Relaxed surfaces of ScTiO (P4/nmm)

Miller indices refer to the conventional cell with roughly a = 3.2 Å, c = 8.0 Å. A slab's termination, or an adsorbate's site, needn't be the most stable one. Unless it was free, the lattice is the bulk crystal's, which may come from another functional.

A (110) slab (12 O, 12 Sc and 12 Ti atoms), relaxed in r2SCAN:
36
Lattice="4.4682 0 0 0 7.8617 0 0 0 26.2938" pbc="T T F"
Ti 3.351 3.132 7.398
Ti 1.117 4.729 7.398
O 3.351 1.032 7.491
O 1.117 6.829 7.491
Sc 1.117 1.108 7.616
Sc 3.351 6.754 7.616
Ti 1.117 3.217 9.62
Ti 3.351 4.645 9.62
O 1.117 0.987 9.758
Sc 3.351 1.253 9.777
Sc 1.117 6.609 9.777
O 3.351 6.875 9.758
O 3.351 1.014 12.028
Sc 1.117 1.217 11.998
Ti 3.351 3.227 11.991
Ti 1.117 4.634 11.991
Sc 3.351 6.645 11.998
O 1.117 6.848 12.028
O 1.117 1.014 14.266
Sc 3.351 1.217 14.296
Ti 1.117 3.227 14.303
Ti 3.351 4.634 14.303
Sc 1.117 6.645 14.296
O 3.351 6.848 14.266
O 3.351 0.987 16.536
Sc 1.117 1.253 16.517
Sc 3.351 6.609 16.517
O 1.117 6.874 16.536
Ti 3.351 3.217 16.674
Ti 1.117 4.645 16.674
Sc 3.351 1.108 18.678
Sc 1.117 6.754 18.678
O 1.117 1.032 18.803
O 3.351 6.829 18.803
Ti 1.117 3.132 18.896
Ti 3.351 4.729 18.896

A (102) slab (20 O, 20 Sc and 20 Ti atoms, net moment 0.2 μB), relaxed in r2SCAN:
60
Lattice="6.3825 0 0 0.1263 10.1256 0 0 0 27.0272" pbc="T T F"
Ti 2.33 2.988 7.489
Ti 5.522 2.996 7.467
Sc 0.735 0.512 7.744
Sc 3.929 0.513 7.742
O 2.443 9.481 8.72
O 5.635 9.484 8.719
O 0.803 6.666 8.763
O 3.994 6.664 8.761
Sc 2.398 5.66 9.424
Sc 5.59 5.666 9.424
Ti 0.726 3.001 9.566
Ti 3.955 3.003 9.562
Sc 0.833 8.402 9.791
Sc 4.021 8.401 9.788
Ti 2.348 0.939 10.199
Ti 5.532 0.922 10.215
O 0.754 4.686 10.949
O 3.941 4.685 10.949
O 2.395 7.299 10.975
O 5.582 7.297 10.978
Sc 2.338 3.599 12.121
Sc 5.529 3.597 12.126
Sc 0.767 6.426 12.3
Sc 3.958 6.42 12.295
Ti 0.742 1.023 12.356
Ti 3.904 1.021 12.36
Ti 2.407 8.932 12.42
Ti 5.6 8.946 12.415
O 0.724 2.858 13.544
O 3.919 2.86 13.543
O 2.338 5.326 13.484
O 5.532 5.329 13.483
Ti 0.782 9.366 14.612
Ti 3.976 9.38 14.607
Sc 2.298 1.767 14.733
Sc 5.49 1.761 14.727
Ti 2.352 7.166 14.667
Ti 5.515 7.163 14.671
Sc 0.727 4.59 14.901
Sc 3.919 4.588 14.906
O 0.674 0.89 16.05
O 3.861 0.887 16.053
O 2.315 3.502 16.079
O 5.502 3.5 16.078
Ti 3.909 7.248 16.828
Ti 0.724 7.265 16.812
Sc 2.361 9.911 17.239
Sc 5.549 9.91 17.237
Ti 2.301 5.184 17.465
Ti 5.53 5.186 17.461
Sc 0.666 2.521 17.603
Sc 3.858 2.527 17.604
O 2.263 1.522 18.266
O 5.453 1.521 18.264
O 0.748 8.828 18.308
O 3.94 8.831 18.307
Sc 2.327 7.674 19.285
Sc 5.521 7.675 19.283
Ti 3.926 5.199 19.538
Ti 0.734 5.19 19.561

A (312) slab (24 O, 24 Sc and 24 Ti atoms), relaxed in r2SCAN:
72
Lattice="9.0428 0 0 4.4157 9.0074 0 0 0 27.2874" pbc="T T F"
Sc 7.594 3.017 7.67
Ti 4.793 2.288 8.007
O 9.353 2.058 8.211
Ti 2.168 1.318 8.402
O 6.588 1.362 8.585
Sc 8.725 5.951 8.561
Ti 5.851 5.098 8.764
Sc 8.406 0.429 9.183
O 10.463 5.017 9.209
Ti 3.274 4.29 9.271
O 7.707 4.183 9.495
Sc 9.771 8.842 9.539
Ti 6.837 7.925 9.724
Sc 9.601 3.248 10.065
O 11.631 7.904 10.128
Sc 6.351 2.642 10.436
Ti 4.432 6.884 10.416
O 8.763 7.044 10.464
Ti 3.548 1.896 10.662
O 8.314 1.642 10.99
Sc 10.671 6.125 11.05
Ti 1.263 0.71 11.418
Sc 7.44 5.451 11.351
O 5.418 0.856 11.468
Ti 4.588 4.62 11.719
O 9.4 4.495 11.958
Sc 11.801 8.92 12.082
Sc 8.522 8.289 12.33
O 6.523 3.693 12.424
Ti 2.29 3.532 12.479
Ti 5.7 7.479 12.773
O 10.482 7.321 12.945
Sc 8.484 2.726 13.01
Sc 5.202 2.112 13.301
O 7.607 6.497 13.37
Ti 3.403 6.391 13.462
Ti 2.325 1.267 13.827
O 7.164 1.161 13.919
Sc 9.568 5.547 13.988
O 4.289 0.338 14.344
Sc 6.287 4.932 14.278
Ti 9.071 0.18 14.515
Ti 3.438 4.126 14.81
O 8.247 3.966 14.865
Sc 10.665 8.377 14.959
Sc 7.385 7.746 15.207
O 5.371 3.163 15.331
Ti 10.183 3.039 15.57
O 9.353 6.803 15.82
Sc 7.331 2.208 15.938
Ti 4.465 6.948 15.871
Sc 4.1 1.533 16.239
O 6.456 6.017 16.299
Ti 11.222 5.762 16.626
O 6.007 0.614 16.825
Ti 1.296 0.775 16.872
Sc 8.419 5.016 16.852
Sc 5.169 4.41 17.223
O 7.555 8.762 17.161
Ti 12.35 8.74 17.565
O 7.063 3.476 17.794
Sc 9.415 7.824 17.75
Ti 2.455 3.368 18.017
O 4.308 2.641 18.08
Sc 6.364 7.229 18.106
Ti 8.92 2.561 18.525
Sc 6.046 1.708 18.728
O 8.182 6.297 18.703
Ti 3.559 6.34 18.887
O 5.417 5.601 19.077
Ti 9.977 5.37 19.282
Sc 7.176 4.641 19.619

A (101) slab (16 O, 16 Sc and 16 Ti atoms, net moment 0.5 μB), relaxed in r2SCAN:
48
Lattice="6.3825 0 0 -3.1281 8.4845 0 0 0 26.0041" pbc="T T F"
Ti 5.569 2.18 7.535
Ti 2.363 2.166 7.575
O 0.742 6.181 7.765
O 3.93 6.183 7.768
Sc -2.437 8.119 8.38
Sc 0.762 8.12 8.368
Sc -0.854 5.368 8.658
Sc 2.335 5.364 8.663
Ti 0.698 2.811 9.548
Ti 3.942 2.815 9.524
O -0.863 7.303 9.773
O 2.332 7.312 9.769
O 0.708 4.822 10.383
O 3.893 4.817 10.387
Ti 2.312 0.872 10.521
Ti 5.463 0.852 10.584
Sc -2.472 6.873 11.247
Sc 0.713 6.871 11.249
Sc -0.911 4.106 11.8
Sc 2.283 4.111 11.794
Ti 0.685 1.645 12.511
Ti 3.81 1.624 12.553
O -0.907 6.11 12.671
O 2.277 6.109 12.675
O 0.654 3.66 13.333
O 3.853 3.661 13.329
Ti -0.938 8.124 13.493
Ti 2.32 8.146 13.451
Sc 0.659 5.664 14.204
Sc 3.847 5.659 14.21
Sc -0.965 2.899 14.755
Sc 2.22 2.897 14.757
Ti 3.795 0.434 15.42
Ti 0.563 0.414 15.483
O -0.961 4.948 15.621
O 2.237 4.953 15.617
O 0.611 2.467 16.231
O 3.798 2.458 16.236
Ti -0.95 6.959 16.456
Ti 2.188 6.955 16.48
Sc 0.602 4.402 17.346
Sc 3.795 4.406 17.341
Sc 5.368 1.65 17.636
Sc 2.185 1.651 17.624
O -0.995 3.589 18.239
O 2.2 3.587 18.236
Ti -2.615 7.604 18.429
Ti 0.561 7.59 18.469

A (312) slab (24 O, 24 Sc and 24 Ti atoms, net moment 0.4 μB), relaxed in r2SCAN:
72
Lattice="9.0428 0 0 4.4157 9.0074 0 0 0 26.3046" pbc="T T F"
Sc 7.569 3.102 7.647
Ti 5.691 7.426 7.598
O 9.942 7.406 7.803
Ti 4.766 2.326 7.989
Sc 11.725 6.555 8.142
Ti 2.097 1.352 8.242
O 9.349 2.173 8.216
Sc 8.666 6.033 8.481
O 6.571 1.413 8.569
Ti 5.718 5.039 8.775
Sc 8.457 0.441 9.106
O 10.504 5.045 9.14
Sc 9.782 8.75 9.34
O 7.651 4.21 9.509
Ti 3.313 4.08 9.565
Ti 6.835 8.08 9.839
Sc 9.565 3.283 10.046
O 11.623 7.831 10.017
Sc 6.326 2.633 10.432
Ti 4.518 6.864 10.354
O 8.735 7.034 10.438
Ti 3.497 1.687 10.613
O 8.286 1.671 10.987
Sc 10.694 6.091 11.077
O 5.413 0.847 11.421
Sc 7.452 5.442 11.365
Ti 1.176 0.766 11.567
Ti 4.616 4.693 11.88
O 9.394 4.496 11.979
Sc 11.774 8.908 12.005
Sc 8.54 8.285 12.332
Ti 2.301 3.482 12.382
O 6.516 3.678 12.411
Ti 5.677 7.402 12.741
O 10.473 7.318 12.934
Sc 8.462 2.736 13.005
Sc 5.208 2.093 13.3
O 7.613 6.518 13.371
Ti 3.366 6.434 13.563
O 7.154 1.151 13.893
Ti 2.326 1.347 13.922
Sc 9.545 5.551 13.973
O 4.275 0.332 14.326
Sc 6.311 4.928 14.3
Ti 9.054 0.135 14.424
Ti 3.451 4.062 14.738
O 8.256 3.982 14.884
Sc 10.633 8.394 14.94
Sc 7.391 7.745 15.228
O 5.384 3.158 15.317
Ti 10.173 3.142 15.692
Sc 7.344 2.196 15.873
O 9.35 6.802 15.867
Ti 4.524 6.972 15.95
Sc 4.105 1.546 16.259
O 6.462 6.005 16.287
Ti 11.251 5.756 16.466
Ti 1.315 0.748 16.74
O 6.019 0.619 16.796
Sc 8.304 5.086 16.965
Sc 5.213 4.388 17.198
O 7.581 8.791 17.164
Ti 12.368 8.796 17.53
O 7.099 3.415 17.736
Sc 9.42 7.803 17.823
O 4.321 2.656 18.089
Ti 2.531 3.477 18.062
Sc 6.361 7.281 18.162
Ti 8.904 2.503 18.316
O 8.143 6.43 18.502
Sc 6.101 1.727 18.657
Ti 3.352 6.41 18.707

A (111) slab (20 O, 20 Sc and 20 Ti atoms), relaxed in r2SCAN:
60
Lattice="4.4682 0 0 0 16.3706 0 0 0 25.2832" pbc="T T F"
Sc 1.117 1.065 7.583
O 3.351 1.159 7.565
O 1.117 9.344 7.565
Sc 3.351 9.25 7.583
Ti 3.351 3.086 8.019
Ti 1.117 11.272 8.019
Ti 1.117 4.548 8.432
Ti 3.351 12.734 8.432
Sc 3.351 6.454 9.113
Sc 1.117 14.639 9.113
O 1.117 6.509 9.185
O 3.351 14.694 9.185
O 1.117 0.373 9.65
Sc 3.351 0.504 9.684
O 3.351 8.558 9.65
Sc 1.117 8.689 9.684
Ti 1.117 2.489 10.202
Ti 3.351 10.675 10.202
Ti 3.351 3.862 10.581
Ti 1.117 12.048 10.581
Sc 1.117 5.733 11.251
O 3.351 5.971 11.268
Sc 3.351 13.918 11.251
O 1.117 14.157 11.268
O 1.117 7.888 11.825
O 3.351 16.073 11.825
Sc 3.351 8.108 11.894
Sc 1.117 16.294 11.894
Ti 3.351 1.839 12.434
Ti 1.117 10.024 12.434
Ti 1.117 3.175 12.849
Ti 3.351 11.36 12.849
Sc 3.351 5.09 13.389
Sc 1.117 13.276 13.389
O 1.117 5.311 13.458
O 3.351 13.496 13.458
O 3.351 7.227 14.016
Sc 1.117 7.465 14.032
O 1.117 15.413 14.016
Sc 3.351 15.651 14.032
Ti 1.117 1.151 14.702
Ti 3.351 9.336 14.702
Ti 3.351 2.524 15.081
Ti 1.117 10.709 15.081
Sc 1.117 4.51 15.599
O 3.351 4.64 15.633
Sc 3.351 12.695 15.599
O 1.117 12.826 15.633
O 1.117 6.69 16.098
O 3.351 14.875 16.098
Sc 3.351 6.744 16.17
Sc 1.117 14.93 16.17
Ti 3.351 0.465 16.851
Ti 1.117 8.65 16.851
Ti 1.117 1.927 17.264
Ti 3.351 10.112 17.264
O 1.117 3.854 17.718
Sc 3.351 3.948 17.7
O 3.351 12.04 17.718
Sc 1.117 12.134 17.7

A (103) slab (24 O, 24 Sc and 24 Ti atoms), relaxed in r2SCAN:
72
Lattice="6.3825 0 0 -3.0019 12.3866 0 0 0 26.2265" pbc="T T F"
Sc 0.759 0.232 7.793
Sc 3.951 0.232 7.793
Ti 0.816 4.869 7.899
Ti 4.007 4.869 7.899
O 0.845 8.435 7.952
O 4.036 8.435 7.952
Ti 2.389 2.786 8.101
Ti 5.58 2.786 8.101
Sc -0.758 7.37 8.506
Sc 2.434 7.37 8.506
O -0.68 11.256 8.476
O 2.511 11.256 8.476
Sc -2.301 9.975 9.291
Sc 0.89 9.975 9.291
O 0.818 6.103 9.692
O 4.009 6.103 9.692
Ti 0.781 2.229 10.139
Ti 3.972 2.229 10.139
Ti 2.359 0.066 10.292
Ti 5.55 0.066 10.292
O -0.743 8.648 10.262
O 2.449 8.648 10.262
Sc -0.789 4.749 10.53
Sc 2.403 4.749 10.53
Sc 0.828 7.495 11.38
Sc 4.019 7.495 11.38
O 0.778 3.681 11.797
O 3.969 3.681 11.797
Ti -0.728 9.977 11.989
Ti 2.463 9.977 11.989
O -0.794 6.161 12.251
O 2.397 6.161 12.251
Ti -2.273 12.178 12.407
Ti 0.918 12.178 12.407
Sc 2.35 2.367 12.745
Sc 5.541 2.367 12.745
Sc 0.778 5.147 13.482
Sc 3.969 5.147 13.482
Ti -0.792 7.722 13.82
Ti 2.4 7.722 13.82
O 0.731 1.353 13.975
O 3.922 1.353 13.975
Ti -2.337 9.923 14.238
Ti 0.855 9.923 14.238
O -0.841 3.833 14.429
O 2.35 3.833 14.429
Sc 2.3 0.019 14.846
Sc 5.491 0.019 14.846
Sc 0.725 2.765 15.697
Sc 3.917 2.765 15.697
Ti 0.769 7.448 15.935
Ti 3.96 7.448 15.935
O -2.322 11.253 15.964
O 0.869 11.253 15.964
Ti -0.844 5.285 16.088
Ti 2.347 5.285 16.088
O 2.31 1.412 16.535
O 5.501 1.412 16.535
Sc -0.764 9.926 16.936
Sc 2.428 9.926 16.936
Sc 0.694 0.144 17.721
Sc 3.886 0.144 17.721
O 0.807 8.644 17.75
O 3.998 8.644 17.75
Ti 0.739 4.728 18.126
Ti 3.931 4.728 18.126
Ti 2.312 2.645 18.327
Ti 5.503 2.645 18.327
O -0.719 11.466 18.274
O 2.473 11.466 18.274
Sc -0.823 7.282 18.433
Sc 2.369 7.282 18.433

A (314) slab (24 O, 24 Sc and 24 Ti atoms), relaxed in r2SCAN:
72
Lattice="9.0872 0 0 -2.2857 9.7676 0 0 0 25.0471" pbc="T T F"
Ti 0.732 8.591 7.527
Sc 4.649 1.197 7.676
Ti -0.546 6.03 7.666
Sc 6.823 3.567 7.813
O 3.62 5.967 7.89
O 5.492 8.477 7.972
Ti 1.844 1.644 8.229
Sc 3.525 4.059 8.396
Sc 5.471 6.527 8.449
Ti -1.86 9.062 8.396
O 2.486 8.983 8.58
O 6.542 1.601 8.669
Ti 0.627 4.224 9.243
Sc 2.419 6.854 9.244
O 3.673 1.986 9.42
O 5.434 4.391 9.435
Ti 8.468 1.887 9.501
Sc 4.38 9.34 9.463
Ti -0.444 7.331 9.947
Ti 7.341 5.041 10.238
Sc 1.174 9.68 10.204
O 2.536 4.831 10.269
O 4.265 7.302 10.344
Sc 5.593 2.455 10.468
Ti 0.623 0.179 11.008
Sc 2.324 2.721 11.055
O 1.39 7.629 11.158
O 5.412 0.328 11.262
Sc 4.469 5.26 11.311
Ti 6.201 7.642 11.3
Ti -0.565 3.228 11.848
Sc 1.2 5.556 11.925
O 2.492 0.731 12.069
O 4.258 3.186 12.109
Ti 7.329 0.867 12.21
Sc 3.29 8.105 12.231
Ti 7.361 5.844 12.838
Sc 0.027 8.373 12.816
O 1.345 3.524 12.937
O 3.111 5.98 12.977
Sc 4.403 1.154 13.121
Ti 6.168 3.482 13.199
Sc 1.133 1.45 13.736
Ti 6.204 8.836 13.747
O 0.191 6.382 13.785
O 1.928 8.849 13.889
Sc 3.278 3.99 13.991
Ti 4.98 6.531 14.04
Sc 0.009 4.255 14.579
O -0.948 9.176 14.703
Ti 7.35 1.669 14.809
O 3.067 1.879 14.777
Sc 2.143 6.798 14.843
Ti 3.761 9.147 15.1
Ti 6.222 4.822 15.545
O 0.169 2.319 15.612
O 1.93 4.724 15.626
Sc -1.063 7.137 15.585
Ti 4.976 2.486 15.803
Sc 0.898 9.624 15.802
O -0.938 5.109 16.378
O 0.83 7.495 16.466
Sc 0.133 0.183 16.598
Sc 2.079 2.652 16.65
Ti 5.177 7.417 16.651
Ti 3.759 5.068 16.816
O 6.913 8.001 17.076
O 1.983 0.744 17.156
Sc 7.868 3.144 17.234
Ti 6.15 0.682 17.38
Sc 0.955 5.513 17.371
Ti 2.585 7.887 17.52

A (314) slab (24 O, 24 Sc and 24 Ti atoms, net moment 4.7 μB), relaxed in r2SCAN:
72
Lattice="9.0872 0 0 -2.2857 9.7676 0 0 0 25.9108" pbc="T T F"
Sc 2.305 6.734 7.737
Ti 8.577 1.815 7.762
O 3.669 1.941 7.887
Sc 3.549 0.012 8.429
Ti -0.518 7.392 8.429
Ti 7.518 4.722 8.526
Sc 5.494 2.421 8.634
O 4.081 7.224 8.599
O 2.539 4.933 8.712
Ti 5.836 7.968 9.027
Sc 2.399 2.872 9.161
Ti 0.735 0.253 9.355
O 1.408 7.642 9.428
O 5.299 0.384 9.575
Sc 4.457 5.333 9.555
Ti 7.255 0.655 10.08
Ti -0.5 2.942 10.147
Sc 1.161 5.564 10.226
O 2.584 0.772 10.327
O 4.268 3.219 10.35
Sc 3.264 8.122 10.459
Ti 7.382 6.19 10.731
O 1.385 3.57 11.129
Sc 0.133 8.423 11.096
Ti 6.244 3.806 11.204
O 3.132 6.041 11.278
Sc 4.463 1.24 11.374
Ti 6.266 8.837 11.728
Sc 1.244 1.497 11.956
O 0.222 6.402 12.046
O 2.004 8.865 12.143
Sc 3.349 4.042 12.248
Ti 5.12 6.49 12.175
Ti 7.379 1.845 12.66
Sc -0.032 4.316 12.768
O -0.954 9.217 12.906
O 3.129 1.925 13.005
Sc 2.207 6.825 13.143
Ti 3.882 9.296 13.251
Ti 6.142 4.651 13.735
Sc -1.175 7.099 13.663
O 0.17 2.276 13.768
O 1.952 4.739 13.865
Sc 0.93 9.645 13.955
Ti 4.996 2.304 14.183
Sc -0.003 0.133 14.537
O -0.958 5.1 14.633
Ti 5.018 7.335 14.707
Sc 2.041 2.719 14.814
O 0.79 7.571 14.782
Ti 3.88 4.952 15.18
Sc 7.997 3.019 15.452
O 1.876 0.602 15.584
O 6.993 7.922 15.56
Sc 1.013 5.577 15.684
Ti 6.292 0.718 15.831
Ti 2.674 8.199 15.764
O 8.248 0.99 16.336
Sc 6.804 5.809 16.356
O 0.767 3.499 16.483
Ti 3.725 1.121 16.556
Sc -0.225 8.269 16.749
Ti 5.426 3.173 16.884
O -0.365 6.209 17.198
O 7.181 3.918 17.311
Sc 5.767 8.72 17.276
Ti 3.743 6.42 17.384
Sc 0.911 1.361 17.482
Ti 2.692 3.75 17.482
O -1.494 9.2 18.023
Ti 2.685 9.327 18.149
Sc -0.131 4.407 18.174

A (310) slab (24 O, 24 Sc and 24 Ti atoms), relaxed in r2SCAN:
72
Lattice="7.8617 0 0 0 10.0315 0 0 0 27.08" pbc="T T F"
Ti 3.063 6.033 7.471
O 1.024 5.961 7.629
Sc 6.797 6.085 7.612
Ti 3.069 9.102 8.291
Ti 4.665 4.152 8.419
O 6.812 4.132 8.541
Sc 6.818 9.136 8.501
Sc 1.138 4.11 8.629
O 1.094 9.088 8.658
Ti 3.148 2.063 9.313
Ti 4.612 7.235 9.352
Sc 1.23 7.121 9.5
O 6.865 7.143 9.5
O 1.042 2.176 9.592
Sc 6.72 2.185 9.555
Ti 4.618 0.102 10.353
Ti 3.227 5.178 10.449
O 6.865 0.13 10.485
Sc 1.21 0.151 10.496
O 1.002 5.127 10.536
Sc 6.596 5.167 10.549
Ti 4.62 3.133 11.392
O 6.852 3.143 11.53
Ti 3.225 8.149 11.513
O 1.016 8.176 11.516
Sc 6.643 8.173 11.489
Sc 1.243 3.155 11.575
Sc 6.632 1.147 12.502
O 1.011 1.153 12.527
Ti 3.232 1.172 12.489
Ti 4.634 6.15 12.542
Sc 1.218 6.173 12.543
O 6.849 6.183 12.54
Ti 3.23 4.141 13.537
Sc 6.635 4.171 13.529
Ti 4.631 9.238 13.543
O 6.853 9.193 13.525
O 1.008 4.186 13.556
Sc 1.226 9.207 13.552
O 1.012 7.196 14.54
Ti 3.227 7.23 14.539
Sc 6.643 7.205 14.537
Sc 1.229 2.2 14.578
Ti 4.629 2.176 14.592
O 6.85 2.195 14.553
O 1.009 0.204 15.55
Sc 6.618 0.192 15.505
Sc 1.219 5.205 15.591
Ti 4.636 5.23 15.566
O 6.845 5.202 15.565
Ti 3.241 0.214 15.688
Sc 1.265 8.211 16.532
O 6.859 8.252 16.544
O 0.996 3.217 16.595
Sc 6.651 3.196 16.584
Ti 4.634 8.2 16.633
Ti 3.243 3.245 16.728
Sc 1.141 1.162 17.525
O 6.819 1.171 17.488
O 0.996 6.236 17.581
Sc 6.631 6.258 17.581
Ti 3.25 6.142 17.728
Ti 4.713 1.285 17.766
O 6.767 4.291 18.422
O 1.05 9.246 18.539
Sc 6.724 9.268 18.451
Sc 1.044 4.243 18.579
Ti 3.197 9.228 18.661
Ti 4.792 4.276 18.79
Sc 1.065 7.294 19.468
O 6.837 7.418 19.451
Ti 4.798 7.345 19.609

A (310) slab (24 O, 24 Sc and 24 Ti atoms), relaxed in r2SCAN:
72
Lattice="7.8617 0 0 0 10.0315 0 0 0 26.065" pbc="T T F"
Ti 3.077 4.085 7.407
Ti 4.784 9.103 7.406
O 1.047 3.944 7.602
Sc 6.808 4.026 7.592
Sc 1.054 9.043 7.592
O 6.815 8.959 7.602
Ti 4.691 2.08 8.289
Ti 3.17 7.098 8.288
Sc 1.141 2.078 8.574
O 6.815 2.14 8.571
Sc 6.722 7.094 8.575
O 1.047 7.156 8.571
Ti 3.244 0.071 9.373
Ti 4.618 5.091 9.372
O 0.988 0.042 9.484
Sc 6.617 0.09 9.475
Sc 1.245 5.106 9.475
O 6.874 5.058 9.484
Ti 3.232 3.052 10.383
Ti 4.63 8.065 10.384
O 1.008 3.078 10.517
Sc 6.628 3.098 10.549
Sc 1.235 8.114 10.549
O 6.854 8.094 10.518
Sc 1.221 1.075 11.515
Ti 4.631 1.089 11.496
O 6.844 1.082 11.515
O 1.018 6.098 11.515
Ti 3.23 6.103 11.497
Sc 6.641 6.091 11.515
Sc 1.227 4.097 12.517
Ti 4.627 4.092 12.5
O 6.852 4.106 12.54
O 1.009 9.122 12.54
Ti 3.235 9.108 12.5
Sc 6.635 9.113 12.516
O 1.009 2.106 13.525
Sc 6.635 2.115 13.548
Sc 1.226 7.131 13.549
O 6.852 7.122 13.525
Ti 3.235 2.12 13.565
Ti 4.627 7.136 13.565
Sc 1.221 0.121 14.55
O 6.844 0.114 14.55
O 1.018 5.13 14.55
Ti 4.632 0.109 14.568
Ti 3.231 5.123 14.569
Sc 6.641 5.136 14.55
Sc 1.234 3.113 15.516
O 6.854 3.134 15.548
O 1.007 8.149 15.548
Sc 6.627 8.129 15.516
Ti 4.63 3.159 15.682
Ti 3.232 8.178 15.681
Sc 6.616 1.106 16.59
O 0.988 1.154 16.581
Sc 1.245 6.122 16.59
O 6.873 6.169 16.581
Ti 3.244 1.121 16.693
Ti 4.617 6.141 16.692
O 1.047 4.071 17.494
Sc 6.721 4.134 17.491
Sc 1.14 9.149 17.49
O 6.815 9.088 17.494
Ti 3.171 4.132 17.776
Ti 4.691 9.145 17.777
Sc 1.054 2.185 18.473
O 6.815 2.267 18.464
Sc 6.808 7.2 18.473
O 1.047 7.284 18.463
Ti 4.784 2.127 18.658
Ti 3.078 7.14 18.659

A (100) slab (16 O, 16 Sc and 16 Ti atoms), relaxed in r2SCAN:
48
Lattice="6.3825 0 0 0 7.8617 0 0 0 26.0672" pbc="T T F"
Ti 0.819 4.802 7.335
Ti 4.01 4.802 7.335
Sc 0.751 1.035 7.485
Sc 3.943 1.035 7.485
O 0.756 6.77 7.666
O 3.947 6.77 7.666
Ti 2.332 3.26 8.884
Ti 5.524 3.26 8.884
O 2.329 0.999 9.056
O 5.52 0.999 9.056
Sc 2.35 6.644 9.089
Sc 5.541 6.644 9.089
Sc 0.718 1.237 10.615
Sc 3.909 1.237 10.615
Ti 0.723 4.618 10.621
Ti 3.914 4.618 10.621
O 0.721 6.85 10.667
O 3.912 6.85 10.667
O 2.282 1.012 12.235
O 5.473 1.012 12.235
Ti 2.283 3.21 12.237
Ti 5.474 3.21 12.237
Sc 2.283 6.654 12.252
Sc 5.474 6.654 12.252
Sc 0.656 1.208 13.816
Sc 3.847 1.208 13.816
Ti 0.656 4.651 13.83
Ti 3.847 4.651 13.83
O 0.657 6.85 13.832
O 3.848 6.85 13.832
O 2.218 1.012 15.4
O 5.409 1.012 15.4
Ti 2.216 3.244 15.446
Ti 5.407 3.244 15.446
Sc 2.221 6.625 15.452
Sc 5.412 6.625 15.452
Sc 0.589 1.217 16.978
Sc 3.78 1.217 16.978
O 0.61 6.863 17.011
O 3.801 6.863 17.011
Ti 0.606 4.601 17.184
Ti 3.798 4.601 17.184
O 2.183 1.092 18.401
O 5.374 1.092 18.401
Sc 2.187 6.826 18.583
Sc 5.379 6.826 18.583
Ti 2.12 3.06 18.732
Ti 5.311 3.06 18.732

A (112) slab (12 O, 12 Sc and 12 Ti atoms, net moment 3 μB), relaxed in r2SCAN:
36
Lattice="4.4682 0 0 0 9.0872 0 0 0 25.9909" pbc="T T F"
Ti 1.117 4.109 7.559
Sc 3.351 8.953 7.719
O 1.117 8.966 7.787
Sc 3.351 5.848 8.578
O 1.117 5.9 8.686
Ti 1.117 1.595 8.763
Ti 3.351 3.017 9.104
O 3.351 7.757 9.61
Sc 1.117 7.841 9.665
Sc 1.117 4.555 10.404
O 3.351 4.801 10.535
Ti 3.351 0.642 10.553
Ti 1.117 1.684 11.493
O 1.117 6.539 11.539
Sc 3.351 6.72 11.646
Sc 3.351 3.477 12.363
O 1.117 3.653 12.47
Ti 1.117 8.37 12.746
Ti 3.351 0.662 13.244
O 3.351 5.379 13.521
Sc 1.117 5.554 13.628
Sc 1.117 2.311 14.345
O 3.351 2.492 14.452
Ti 3.351 7.348 14.498
Ti 1.117 8.39 15.438
O 1.117 4.231 15.456
Sc 3.351 4.477 15.587
Sc 3.351 1.19 16.326
O 1.117 1.275 16.38
Ti 1.117 6.015 16.887
Ti 3.351 7.437 17.228
O 3.351 3.132 17.305
Sc 1.117 3.184 17.413
O 3.351 0.065 18.203
Sc 1.117 0.078 18.272
Ti 3.351 4.923 18.431
